Relaxed structures: Pnma GaO2H(100) on Pnma CaTiO3(100)

3 cells of GaO2H(100) on 1 of CaTiO3(100), with [011] along [001]; the film is strained by +4.7% and −2.1% in the plane and −0.8% along its normal. The learned potential PET-MAD placed the film on the substrate, for up to three pairs of terminations. DFT then relaxed up to 6 Å on each side of the interface, with the rest of the substrate held and the rest of the film rigid, and the same atoms of each slab alone.

The interface (14 Ca, 24 Ga, 24 H, 90 O and 14 Ti atoms), relaxed in r2SCAN+rVV10:
166
Lattice="5.3625 0 0 0 7.62 0 0 0 51.2" pbc="T T F"
O 3.659 0.098 6.786
O 3.659 3.716 6.782
O 0.365 1.906 7.438
Ca 2.693 5.717 7.542
Ti 5.133 0.077 7.735
Ti 5.133 3.736 7.733
O 5.293 5.716 7.664
Ca 2.589 1.908 7.859
O 1.648 4.031 8.805
O 1.648 7.401 8.804
O 4.328 0.264 9.357
O 4.329 3.547 9.357
Ca 0.031 5.715 10.19
O 2.291 1.906 10.333
Ti 2.605 3.816 10.394
Ti 2.604 7.617 10.394
O 3.076 5.715 10.491
Ca 5.276 1.905 10.718
O 1.119 4.124 11.561
O 1.119 7.306 11.561
O 3.803 0.304 12.005
O 3.803 3.506 12.005
Ca 2.637 5.715 12.923
O 0.408 1.905 13.049
Ti 0 0 13.148
Ti 0 3.81 13.148
O 4.954 5.715 13.247
Ca 2.725 1.905 13.373
O 1.559 4.114 14.29
O 1.559 7.316 14.29
O 4.24 0.304 14.727
O 4.24 3.506 14.727
Ca 0.044 5.715 15.645
O 2.273 1.905 15.771
Ti 2.681 0 15.87
Ti 2.681 3.81 15.87
O 3.089 5.715 15.969
Ca 5.319 1.905 16.095
O 1.122 4.114 17.012
O 1.122 7.316 17.012
O 3.803 0.304 17.449
O 3.803 3.506 17.449
Ca 2.637 5.715 18.367
O 0.408 1.905 18.493
Ti 0 0 18.592
Ti 0 3.81 18.592
O 4.954 5.715 18.691
Ca 2.725 1.905 18.817
O 1.53 4.074 19.73
O 1.531 7.351 19.759
O 4.224 3.515 20.142
O 4.236 0.304 20.18
Ca 0.07 5.672 21.039
O 2.347 1.892 21.271
Ca 0.053 1.954 21.32
O 3.105 5.725 21.299
Ti 2.736 7.575 21.322
Ti 2.715 3.799 21.368
O 1.138 4.183 22.423
O 1.114 7.204 22.491
O 3.74 3.662 22.928
O 3.669 0.147 22.999
O 0.248 1.947 23.518
Ca 2.682 5.605 23.825
Ti 5.357 7.529 23.912
Ti 0.112 3.709 24.034
Ca 2.675 1.88 24.2
O 5.01 5.705 24.314
O 1.72 3.763 25.04
O 1.026 0.46 25.299
O 4.661 2.974 25.699
O 3.773 0.559 25.956
O 2.241 5.958 26.092
H 1.567 6.682 26.05
H 3.031 1.051 26.385
H 4.392 3.669 26.362
Ga 0.116 1.363 26.811
Ga 1.981 4.076 26.895
Ga 3.749 6.523 27.11
O 1.841 2.163 27.34
O 3.747 4.614 27.458
O 0.073 7.163 27.559
O 4.552 2.072 28.403
O 1.014 4.629 28.425
O 2.772 7.216 28.549
Ga 2.764 1.489 28.955
Ga 4.646 3.919 28.981
Ga 1.032 6.517 29.004
H 0.208 1.35 29.498
H 2.046 3.906 29.488
H 3.83 6.449 29.6
O 2.796 3.346 29.834
O 1.002 0.862 29.856
O 4.586 5.866 29.872
O 3.331 1.073 30.886
O 5.118 3.613 30.886
O 1.543 6.153 30.886
H 4.102 0.542 31.237
H 0.527 3.082 31.237
H 2.314 5.622 31.237
Ga 1.528 0.451 31.746
Ga 3.316 2.991 31.746
Ga 5.103 5.531 31.746
O 1.552 2.332 32.266
O 3.339 4.872 32.266
O 5.127 7.412 32.266
O 4.244 2.35 33.301
O 0.669 4.891 33.301
O 2.456 7.431 33.301
Ga 4.218 0.466 33.818
Ga 0.643 3.006 33.818
Ga 2.431 5.546 33.818
H 1.435 0.561 34.328
H 3.223 3.101 34.328
H 5.01 5.641 34.328
O 0.66 1.089 34.678
O 2.448 3.629 34.678
O 4.235 6.169 34.678
O 3.709 0.813 35.721
O 0.134 3.353 35.721
O 1.921 5.893 35.721
H 2.933 1.34 36.065
H 4.721 3.88 36.065
H 1.146 6.42 36.065
Ga 0.16 1.425 36.583
Ga 1.948 3.965 36.583
Ga 3.735 6.505 36.583
O 1.925 2.083 37.107
O 3.713 4.623 37.107
O 0.138 7.163 37.107
O 4.607 2.072 38.144
O 1.032 4.612 38.144
O 2.82 7.152 38.144
Ga 2.839 1.417 38.662
Ga 4.627 3.957 38.662
Ga 1.052 6.497 38.662
H 0.253 1.339 39.181
H 2.041 3.879 39.181
H 3.828 6.419 39.181
O 1.027 0.808 39.524
O 2.814 3.348 39.524
O 4.602 5.888 39.524
O 3.347 1.067 40.56
O 5.134 3.607 40.56
O 1.559 6.147 40.56
H 4.12 0.517 40.883
H 0.545 3.057 40.883
H 2.332 5.597 40.883
Ga 1.542 0.442 41.429
Ga 3.329 2.982 41.429
Ga 5.117 5.522 41.429
O 1.55 2.339 41.894
O 3.337 4.879 41.894
O 5.125 7.419 41.894
O 4.184 2.376 43.022
O 0.609 4.916 43.022
O 2.396 7.456 43.022
Ga 4.243 0.426 43.431
Ga 0.668 2.966 43.431
Ga 2.456 5.506 43.431
H 1.21 0.676 44.275
H 2.997 3.216 44.275
H 4.785 5.756 44.275
O 0.421 1.233 44.424
O 2.208 3.773 44.424
O 3.996 6.313 44.424

The strained slab of Pnma GaO2H(100) alone (24 Ga, 24 H and 48 O atoms), relaxed in r2SCAN+rVV10:
96
Lattice="5.3625 0 0 0 7.62 0 0 0 32" pbc="T T F"
O 3.924 0.658 6.786
O 0.347 3.197 6.787
O 2.135 5.738 6.787
H 3.135 1.216 6.929
H 4.922 3.757 6.93
H 1.347 6.296 6.93
Ga 0.104 1.463 7.769
Ga 1.89 4.004 7.769
Ga 3.679 6.543 7.768
O 1.951 2.055 8.189
O 3.737 4.594 8.189
O 0.164 7.134 8.189
O 4.588 2.088 9.308
O 1.013 4.628 9.309
O 2.801 7.168 9.308
Ga 2.81 1.441 9.773
Ga 4.598 3.981 9.774
Ga 1.023 6.521 9.773
H 0.236 1.366 10.328
H 2.023 3.906 10.329
H 3.811 6.446 10.329
O 1.009 0.815 10.644
O 2.796 3.355 10.644
O 4.584 5.895 10.644
O 3.326 1.077 11.684
O 5.114 3.617 11.684
O 1.539 6.157 11.684
H 4.098 0.545 12.035
H 0.522 3.085 12.035
H 2.31 5.625 12.035
Ga 1.524 0.455 12.544
Ga 3.311 2.994 12.544
Ga 5.099 5.534 12.544
O 1.547 2.335 13.063
O 3.335 4.875 13.063
O 5.122 7.415 13.063
O 4.239 2.354 14.099
O 0.664 4.894 14.099
O 2.452 7.434 14.099
Ga 4.214 0.47 14.615
Ga 0.639 3.01 14.615
Ga 2.427 5.55 14.615
H 1.431 0.565 15.126
H 3.218 3.104 15.126
H 5.006 5.644 15.126
O 0.656 1.092 15.476
O 2.443 3.632 15.476
O 4.231 6.172 15.476
O 3.704 0.816 16.518
O 0.129 3.356 16.518
O 1.917 5.896 16.518
H 2.929 1.343 16.863
H 4.716 3.883 16.863
H 1.141 6.423 16.863
Ga 0.156 1.429 17.38
Ga 1.943 3.969 17.38
Ga 3.731 6.509 17.38
O 1.921 2.087 17.904
O 3.708 4.627 17.904
O 0.134 7.167 17.904
O 4.603 2.076 18.941
O 1.028 4.616 18.941
O 2.815 7.155 18.941
Ga 2.835 1.421 19.459
Ga 4.622 3.961 19.459
Ga 1.047 6.501 19.459
H 0.249 1.343 19.978
H 2.037 3.883 19.978
H 3.824 6.423 19.978
O 1.022 0.811 20.321
O 2.81 3.351 20.321
O 4.597 5.891 20.321
O 3.342 1.07 21.357
O 5.13 3.61 21.357
O 1.555 6.15 21.357
H 4.115 0.52 21.68
H 0.54 3.06 21.68
H 2.328 5.6 21.68
Ga 1.538 0.446 22.226
Ga 3.325 2.986 22.226
Ga 5.112 5.526 22.226
O 1.546 2.342 22.691
O 3.333 4.883 22.691
O 5.121 7.422 22.691
O 4.179 2.379 23.819
O 0.604 4.919 23.819
O 2.392 7.459 23.819
Ga 4.239 0.429 24.228
Ga 0.664 2.969 24.228
Ga 2.451 5.509 24.228
H 1.205 0.679 25.073
H 2.993 3.219 25.073
H 4.78 5.759 25.073
O 0.416 1.237 25.221
O 2.204 3.777 25.221
O 3.991 6.317 25.221
